Relaxed crystal structures

LiSnTe2 (R-3m), relaxed in r2SCAN+rVV10:
{"group": "R-3m", "cell": {"a": 4.223, "c": 21.06}, "sites": [["Sn", "3a", 0, 0, 0], ["Li", "3b", 0, 0, 0.5], ["Te", "6c", 0, 0, 0.2468]]}
